Relaxed structures from a DFT study of interstitial S at the 90° Shockley partial in Si (Fd-3m)

They can include metastable forms and reference structures, such as a clean host or a free molecule. Learned potentials proposed many of the starting structures, and made any amorphous part.

The defect in the dipole's cell (SSi576, charge +2), relaxed in r2SCAN:
577
Lattice="18.8602 -18.9094 0.0129 21.0645 18.9094 -0.0214 0 0 15.3992" pbc="T T T"
Si 19.675 -16.148 0.009
Si 21.861 -15.349 0.016
Si 21.748 -12.99 0.011
Si 17.324 -12.182 0.012
Si 23.934 -12.163 0.01
Si 10.548 -9.867 0.015
Si 17.275 -9.819 0.009
Si 23.9 -9.821 0.006
Si 19.497 -9.044 0.008
Si 19.515 -6.683 0.009
Si 8.26 -5.889 0.009
Si 15.065 -5.896 0.004
Si 21.739 -5.903 0.004
Si 28.333 -5.94 0.019
Si 28.365 -3.6 0.029
Si 15.159 -3.53 0.003
Si 21.831 -3.542 0.004
Si 3.687 -2.761 0.019
Si 17.429 -2.756 0.002
Si 17.724 -0.405 0.011
Si 1.098 0.395 0.025
Si 20.242 2.75 0.003
Si 7.351 2.786 0.002
Si 13.744 2.893 0.017
Si 22.487 3.543 -0.001
Si 15.95 3.608 0.006
Si 29.347 5.836 0.023
Si 16.015 5.945 0.009
Si 22.61 5.904 0.002
Si 31.61 6.64 -0.009
Si 18.224 6.715 0.001
Si 24.854 6.677 0.003
Si 24.891 9.045 0.002
Si 11.645 9.065 -0.009
Si 18.247 9.064 0.004
Si 13.85 9.834 0.024
Si 27.127 9.827 0.011
Si 20.457 9.851 -0.002
Si 20.422 12.21 -0.005
Si 27.103 12.202 0
Si 16.019 12.951 -0.012
Si 22.635 12.993 -0.006
Si 22.539 15.354 -0.008
Si 18.106 16.14 -0.011
Si 3.358 -0.401 0.079
Si 7.635 0.423 0.072
Si 13.822 12.168 0.057
Si 30.571 -2.839 0.16
Si 13.345 0.612 0.262
Si 31.086 -0.592 0.689
Si 11.133 0.614 1.256
Si 33.311 -0.575 1.685
Si 11.716 -3.429 1.806
Si 10.581 2.865 1.76
Si 16.388 -16.137 1.936
Si 18.58 -15.342 1.94
Si 18.439 -12.983 1.937
Si 25.031 -12.96 1.923
Si 13.961 -12.205 1.938
Si 20.644 -12.2 1.935
Si 13.924 -9.827 1.929
Si 20.596 -9.844 1.932
Si 27.189 -9.818 1.907
Si 22.801 -9.056 1.933
Si 29.409 -9.091 1.925
Si 9.429 -9.046 1.942
Si 16.156 -9.038 1.938
Si 29.399 -6.772 1.933
Si 16.171 -6.669 1.94
Si 22.81 -6.71 1.931
Si 9.434 -6.642 1.93
Si 18.414 -5.898 1.936
Si 25.019 -5.948 1.923
Si 11.684 -5.828 1.869
Si 25.07 -3.61 1.925
Si 4.836 -3.538 1.948
Si 18.509 -3.535 1.94
Si 33.75 -2.869 1.923
Si 20.755 -2.75 1.929
Si 14.049 -2.703 1.908
Si 27.413 -0.561 1.872
Si 21.025 -0.397 1.912
Si 23.29 0.386 1.862
Si 37.732 0.407 1.913
Si 23.587 2.738 1.917
Si 4.095 2.758 1.934
Si 16.959 2.757 1.936
Si 19.181 3.547 1.932
Si 25.872 3.488 1.913
Si 6.246 3.606 1.905
Si 33.291 3.607 1.917
Si 12.714 3.73 1.921
Si 19.293 5.905 1.929
Si 25.973 5.866 1.921
Si 32.778 5.909 1.924
Si 12.736 6.037 1.931
Si 14.95 6.744 1.934
Si 21.517 6.697 1.927
Si 8.35 6.768 1.862
Si 28.263 9.031 1.936
Si 14.953 9.073 1.945
Si 21.555 9.06 1.926
Si 23.781 9.844 1.925
Si 17.154 9.854 1.928
Si 17.116 12.2 1.926
Si 23.757 12.21 1.923
Si 19.313 12.992 1.921
Si 25.981 13.004 1.926
Si 19.212 15.346 1.914
Si 21.405 16.143 1.915
Si 21.098 18.504 1.922
Si 31.592 -5.996 2.019
Si 27.272 -2.884 1.952
Si 7.061 -2.712 1.956
Si 14.522 -0.375 2.009
Si 4.489 0.409 2
Si 16.736 0.401 1.961
Si 29.761 2.495 2.029
Si 28.234 6.633 1.958
Si 31.571 -3.67 2.083
Si 6.798 -0.345 2.107
S 31.825 2.092 2.241
Si 29.541 0.178 2.292
Si 11.231 -0.346 3.461
Si 34.31 0.37 3.67
Si 9.479 3.682 3.696
Si 26.092 -9.074 3.84
Si 12.778 -9.034 3.846
Si 12.789 -6.634 3.824
Si 10.657 -2.653 3.753
Si 24.24 -0.414 3.835
Si 36.597 -0.409 3.791
Si 26.448 0.344 3.794
Si 1.117 0.403 3.849
Si 13.684 2.781 3.827
Si 22.501 3.54 3.847
Si 22.621 5.906 3.849
Si 9.454 6.007 3.765
Si 24.867 6.682 3.845
Si 24.909 9.06 3.846
Si 20.414 12.2 3.848
Si 27.147 12.25 3.846
Si 22.625 12.983 3.846
Si 22.521 15.343 3.841
Si 18.116 16.151 3.838
Si 19.679 -16.145 3.874
Si 15.344 -15.342 3.916
Si 21.864 -15.344 3.872
Si 15.11 -12.986 3.868
Si 21.744 -12.991 3.863
Si 17.323 -12.192 3.864
Si 23.937 -12.196 3.858
Si 10.544 -9.875 3.863
Si 23.891 -9.852 3.856
Si 17.277 -9.83 3.861
Si 19.498 -9.052 3.859
Si 19.516 -6.693 3.858
Si 26.084 -6.748 3.851
Si 28.302 -6.048 3.855
Si 15.049 -5.87 3.863
Si 21.736 -5.907 3.856
Si 8.322 -5.809 3.863
Si 28.309 -3.744 3.866
Si 21.826 -3.551 3.855
Si 34.815 -3.597 3.871
Si 15.118 -3.493 3.87
Si 8.311 -3.394 3.854
Si 3.662 -2.77 3.865
Si 24.046 -2.771 3.851
Si 17.409 -2.743 3.866
Si 3.345 -0.409 3.871
Si 17.709 -0.392 3.923
Si 13.426 0.424 3.901
Si 19.976 0.396 3.873
Si 26.86 2.69 3.917
Si 20.255 2.75 3.855
Si 34.237 2.761 3.886
Si 7.306 2.89 3.857
Si 15.897 3.556 3.856
Si 29.336 5.82 3.907
Si 15.991 5.91 3.859
Si 31.605 6.629 3.865
Si 18.206 6.692 3.852
Si 11.647 6.775 3.852
Si 18.236 9.045 3.85
Si 11.64 9.095 3.858
Si 13.858 9.825 3.876
Si 20.446 9.84 3.851
Si 27.148 9.858 3.855
Si 13.839 12.149 3.907
Si 16.021 12.968 3.86
Si 30.444 -2.869 4.017
Si 29.152 3.431 4.047
Si 7.708 0.599 4.123
Si 29.843 -0.632 4.528
Si 9.91 0.603 5.124
Si 27.65 -0.632 5.536
Si 10.453 2.847 5.626
Si 11.706 -3.439 5.738
Si 33.419 -0.403 5.687
Si 37.728 0.398 5.713
Si 32.887 3.519 5.738
Si 8.365 6.748 5.715
Si 21.122 18.509 5.75
Si 16.409 -16.148 5.838
Si 18.593 -15.347 5.821
Si 18.435 -12.988 5.796
Si 25.031 -12.946 5.797
Si 13.955 -12.201 5.782
Si 20.641 -12.203 5.791
Si 13.919 -9.827 5.77
Si 20.593 -9.846 5.788
Si 27.197 -9.829 5.761
Si 22.799 -9.06 5.781
Si 29.404 -9.064 5.794
Si 9.428 -9.05 5.789
Si 16.153 -9.045 5.781
Si 16.175 -6.678 5.779
Si 22.81 -6.714 5.783
Si 29.397 -6.742 5.802
Si 9.432 -6.65 5.785
Si 25.019 -5.951 5.776
Si 31.602 -5.991 5.839
Si 18.416 -5.906 5.781
Si 11.678 -5.835 5.762
Si 4.82 -3.555 5.781
Si 25.068 -3.617 5.78
Si 18.516 -3.546 5.782
Si 27.275 -2.913 5.772
Si 20.761 -2.755 5.783
Si 33.697 -2.772 5.767
Si 7.031 -2.713 5.771
Si 14.01 -2.697 5.818
Si 21.034 -0.403 5.797
Si 4.327 0.404 5.825
Si 16.575 0.407 5.846
Si 23.263 0.398 5.784
Si 30.64 2.68 5.837
Si 4.098 2.77 5.787
Si 16.945 2.751 5.785
Si 23.543 2.751 5.8
Si 19.176 3.541 5.777
Si 25.797 3.527 5.816
Si 6.256 3.627 5.802
Si 12.661 3.585 5.752
Si 12.705 5.93 5.762
Si 19.291 5.903 5.778
Si 25.961 5.892 5.782
Si 32.797 5.886 5.775
Si 14.916 6.701 5.783
Si 21.518 6.689 5.774
Si 28.223 6.665 5.809
Si 14.936 9.042 5.798
Si 28.255 9.049 5.787
Si 21.555 9.053 5.774
Si 17.144 9.824 5.775
Si 23.781 9.833 5.773
Si 17.118 12.169 5.771
Si 23.752 12.2 5.769
Si 19.308 12.991 5.771
Si 25.975 12.989 5.771
Si 19.216 15.35 5.766
Si 21.412 16.144 5.768
Si 31.571 -3.667 5.888
Si 6.533 -0.378 5.884
Si 14.256 -0.336 5.947
Si 31.218 0.375 6.129
Si 9.816 -0.379 7.309
Si 26.751 0.331 7.542
Si 10.408 -2.686 7.596
Si 24.432 -0.41 7.642
Si 34.512 0.379 7.592
Si 9.479 3.674 7.585
Si 9.448 5.997 7.642
Si 19.692 -16.146 7.74
Si 21.874 -15.346 7.732
Si 15.081 -12.992 7.714
Si 21.753 -12.987 7.717
Si 17.303 -12.199 7.716
Si 23.938 -12.159 7.713
Si 10.55 -9.867 7.714
Si 17.264 -9.833 7.712
Si 23.905 -9.816 7.709
Si 12.785 -9.054 7.696
Si 19.489 -9.051 7.711
Si 26.112 -9.036 7.686
Si 12.81 -6.669 7.674
Si 19.514 -6.688 7.712
Si 26.127 -6.696 7.7
Si 8.26 -5.888 7.709
Si 15.063 -5.897 7.705
Si 21.74 -5.902 7.708
Si 28.34 -5.93 7.721
Si 28.378 -3.585 7.73
Si 34.795 -3.615 7.674
Si 8.185 -3.515 7.698
Si 15.157 -3.531 7.705
Si 21.84 -3.54 7.71
Si 3.686 -2.762 7.721
Si 17.427 -2.757 7.706
Si 24.073 -2.754 7.701
Si 17.72 -0.406 7.716
Si 36.725 -0.402 7.658
Si 1.101 0.396 7.735
Si 19.953 0.398 7.7
Si 27.018 2.692 7.66
Si 34.019 2.715 7.69
Si 7.357 2.786 7.701
Si 20.233 2.75 7.714
Si 13.741 2.893 7.715
Si 29.343 3.43 7.719
Si 22.475 3.546 7.721
Si 15.946 3.609 7.704
Si 36.243 3.553 7.699
Si 29.364 5.826 7.714
Si 16.013 5.946 7.709
Si 22.611 5.906 7.706
Si 31.612 6.643 7.695
Si 11.652 6.742 7.682
Si 18.222 6.717 7.702
Si 24.857 6.679 7.709
Si 24.892 9.047 7.704
Si 11.646 9.064 7.691
Si 18.246 9.066 7.705
Si 13.851 9.834 7.723
Si 27.128 9.826 7.715
Si 20.456 9.852 7.698
Si 20.421 12.211 7.697
Si 27.104 12.202 7.701
Si 16.018 12.956 7.684
Si 22.634 12.994 7.696
Si 22.538 15.354 7.695
Si 18.101 16.141 7.685
Si 30.591 -2.843 7.848
Si 3.36 -0.402 7.785
Si 7.636 0.423 7.773
Si 13.823 12.168 7.755
Si 13.343 0.612 7.961
Si 31.129 -0.593 8.336
Si 11.133 0.613 8.955
Si 33.332 -0.59 9.355
Si 11.714 -3.429 9.505
Si 10.583 2.864 9.46
Si 16.331 -16.14 9.64
Si 18.543 -15.344 9.643
Si 18.432 -12.985 9.638
Si 25.037 -12.958 9.623
Si 13.901 -12.254 9.635
Si 20.641 -12.196 9.636
Si 13.893 -9.862 9.628
Si 20.6 -9.837 9.632
Si 27.193 -9.817 9.607
Si 16.132 -9.062 9.637
Si 29.411 -9.091 9.625
Si 9.431 -9.045 9.64
Si 22.809 -9.041 9.633
Si 29.401 -6.772 9.632
Si 16.161 -6.685 9.64
Si 22.832 -6.688 9.631
Si 9.434 -6.641 9.629
Si 18.406 -5.907 9.636
Si 25.048 -5.908 9.624
Si 11.684 -5.827 9.568
Si 25.134 -3.555 9.627
Si 4.837 -3.539 9.649
Si 18.507 -3.541 9.64
Si 33.741 -2.88 9.623
Si 20.755 -2.752 9.629
Si 14.046 -2.703 9.608
Si 21.029 -0.398 9.614
Si 27.602 -0.426 9.582
Si 23.299 0.39 9.563
Si 37.709 0.407 9.614
Si 23.612 2.74 9.617
Si 4.117 2.759 9.636
Si 16.948 2.758 9.637
Si 32.739 3.389 9.619
Si 25.913 3.487 9.613
Si 6.262 3.609 9.606
Si 19.166 3.55 9.633
Si 12.715 3.73 9.62
Si 32.724 5.803 9.617
Si 19.291 5.908 9.629
Si 25.988 5.865 9.62
Si 12.737 6.037 9.631
Si 14.95 6.745 9.633
Si 21.515 6.701 9.627
Si 8.355 6.769 9.562
Si 28.268 9.024 9.636
Si 14.952 9.074 9.645
Si 21.554 9.063 9.627
Si 23.78 9.846 9.626
Si 17.152 9.858 9.628
Si 17.111 12.205 9.626
Si 23.757 12.212 9.624
Si 19.309 12.995 9.622
Si 25.982 13.004 9.626
Si 19.203 15.349 9.614
Si 21.397 16.144 9.615
Si 21.083 18.505 9.625
Si 31.593 -5.998 9.717
Si 27.351 -2.784 9.655
Si 7.062 -2.713 9.656
Si 14.518 -0.375 9.709
Si 4.494 0.408 9.702
Si 16.73 0.402 9.661
Si 30.382 2.65 9.72
Si 28.252 6.624 9.656
Si 31.564 -3.672 9.785
Si 6.802 -0.347 9.808
Si 29.803 0.343 10.012
Si 11.23 -0.346 11.161
Si 34.244 0.344 11.382
Si 9.485 3.682 11.397
Si 26.095 -9.067 11.537
Si 12.776 -9.032 11.544
Si 26.092 -6.739 11.549
Si 12.788 -6.634 11.523
Si 21.839 -3.547 11.55
Si 24.064 -2.759 11.545
Si 10.656 -2.653 11.453
Si 24.281 -0.404 11.52
Si 36.562 -0.407 11.488
Si 1.111 0.402 11.546
Si 26.5 0.368 11.473
Si 33.989 2.711 11.527
Si 13.68 2.781 11.528
Si 20.25 2.751 11.547
Si 22.495 3.542 11.53
Si 36.225 3.536 11.535
Si 22.624 5.907 11.544
Si 9.457 6.006 11.465
Si 24.872 6.683 11.539
Si 18.235 9.047 11.549
Si 24.91 9.06 11.544
Si 20.412 12.202 11.547
Si 27.148 12.249 11.545
Si 22.623 12.985 11.545
Si 22.518 15.344 11.539
Si 18.102 16.154 11.538
Si 19.689 -16.143 11.55
Si 21.872 -15.341 11.559
Si 15.073 -13.007 11.555
Si 21.747 -12.989 11.558
Si 17.297 -12.21 11.558
Si 23.94 -12.192 11.555
Si 10.548 -9.872 11.561
Si 17.264 -9.844 11.557
Si 23.895 -9.848 11.553
Si 19.489 -9.059 11.555
Si 19.516 -6.697 11.555
Si 28.308 -6.037 11.552
Si 15.047 -5.871 11.561
Si 21.74 -5.904 11.553
Si 8.323 -5.809 11.563
Si 28.324 -3.73 11.562
Si 34.803 -3.593 11.58
Si 15.117 -3.494 11.568
Si 8.312 -3.395 11.554
Si 3.66 -2.77 11.563
Si 17.406 -2.743 11.563
Si 3.341 -0.41 11.569
Si 17.705 -0.392 11.619
Si 13.424 0.424 11.601
Si 19.97 0.397 11.566
Si 26.981 2.696 11.577
Si 7.314 2.89 11.559
Si 15.891 3.557 11.557
Si 29.358 5.82 11.614
Si 15.99 5.911 11.559
Si 31.61 6.635 11.551
Si 18.203 6.694 11.551
Si 11.649 6.774 11.552
Si 11.641 9.094 11.558
Si 13.857 9.826 11.577
Si 20.444 9.842 11.551
Si 27.15 9.857 11.551
Si 13.836 12.151 11.609
Si 16.016 12.97 11.561
Si 30.457 -2.86 11.724
Si 29.331 3.422 11.682
Si 7.711 0.598 11.823
Si 29.899 -0.609 12.229
Si 9.911 0.603 12.826
Si 27.676 -0.62 13.22
Si 10.453 2.847 13.33
Si 16.389 -16.146 13.442
Si 11.706 -3.439 13.438
Si 33.408 -0.408 13.428
Si 37.704 0.395 13.409
Si 25.814 3.525 13.449
Si 8.365 6.748 13.413
Si 21.107 18.509 13.444
Si 18.579 -15.348 13.466
Si 18.432 -12.988 13.482
Si 25.031 -12.946 13.494
Si 13.952 -12.2 13.48
Si 20.639 -12.203 13.484
Si 13.918 -9.826 13.468
Si 20.593 -9.845 13.482
Si 27.197 -9.829 13.458
Si 22.8 -9.058 13.476
Si 29.404 -9.064 13.492
Si 9.429 -9.05 13.487
Si 16.152 -9.045 13.479
Si 16.175 -6.678 13.475
Si 22.813 -6.711 13.479
Si 29.396 -6.742 13.5
Si 9.433 -6.65 13.484
Si 31.599 -5.987 13.543
Si 18.417 -5.905 13.477
Si 25.023 -5.945 13.472
Si 11.678 -5.835 13.461
Si 4.82 -3.555 13.479
Si 25.076 -3.609 13.475
Si 18.517 -3.545 13.476
Si 27.286 -2.902 13.466
Si 20.762 -2.754 13.473
Si 33.694 -2.775 13.49
Si 7.032 -2.713 13.47
Si 14.009 -2.697 13.516
Si 21.036 -0.402 13.482
Si 4.328 0.404 13.52
Si 16.575 0.408 13.543
Si 23.266 0.4 13.457
Si 4.099 2.77 13.478
Si 16.945 2.751 13.483
Si 23.555 2.752 13.463
Si 19.176 3.541 13.472
Si 32.877 3.521 13.497
Si 6.256 3.627 13.499
Si 12.661 3.585 13.456
Si 12.705 5.93 13.463
Si 19.291 5.903 13.475
Si 25.964 5.892 13.476
Si 32.794 5.889 13.47
Si 14.915 6.702 13.484
Si 21.519 6.689 13.47
Si 28.224 6.667 13.504
Si 14.936 9.043 13.499
Si 21.555 9.053 13.472
Si 28.256 9.05 13.484
Si 17.144 9.824 13.475
Si 23.781 9.833 13.47
Si 17.117 12.169 13.471
Si 23.752 12.2 13.467
Si 19.306 12.993 13.47
Si 25.975 12.989 13.468
Si 19.212 15.353 13.464
Si 21.408 16.145 13.465
Si 31.564 -3.662 13.603
Si 6.533 -0.379 13.582
Si 14.256 -0.335 13.646
Si 30.641 2.672 13.608
Si 31.212 0.364 13.894
Si 9.816 -0.379 15.01
Si 26.714 0.314 15.221
Si 10.408 -2.686 15.296
Si 24.404 -0.415 15.325
Si 34.516 0.395 15.323
Si 26.928 2.685 15.332
Si 34.216 2.765 15.329
Si 9.474 3.674 15.286
Si 9.446 5.997 15.341
Si 15.323 -15.325 15.368
Si 15.11 -12.969 15.402
Si 12.788 -9.054 15.396
Si 26.108 -9.042 15.382
Si 12.811 -6.669 15.373
Si 26.119 -6.705 15.398
Si 34.802 -3.622 15.384
Si 8.185 -3.515 15.398
Si 24.06 -2.762 15.392
Si 36.721 -0.404 15.37
Si 19.959 0.398 15.391
Si 29.205 3.446 15.366
Si 11.65 6.742 15.382
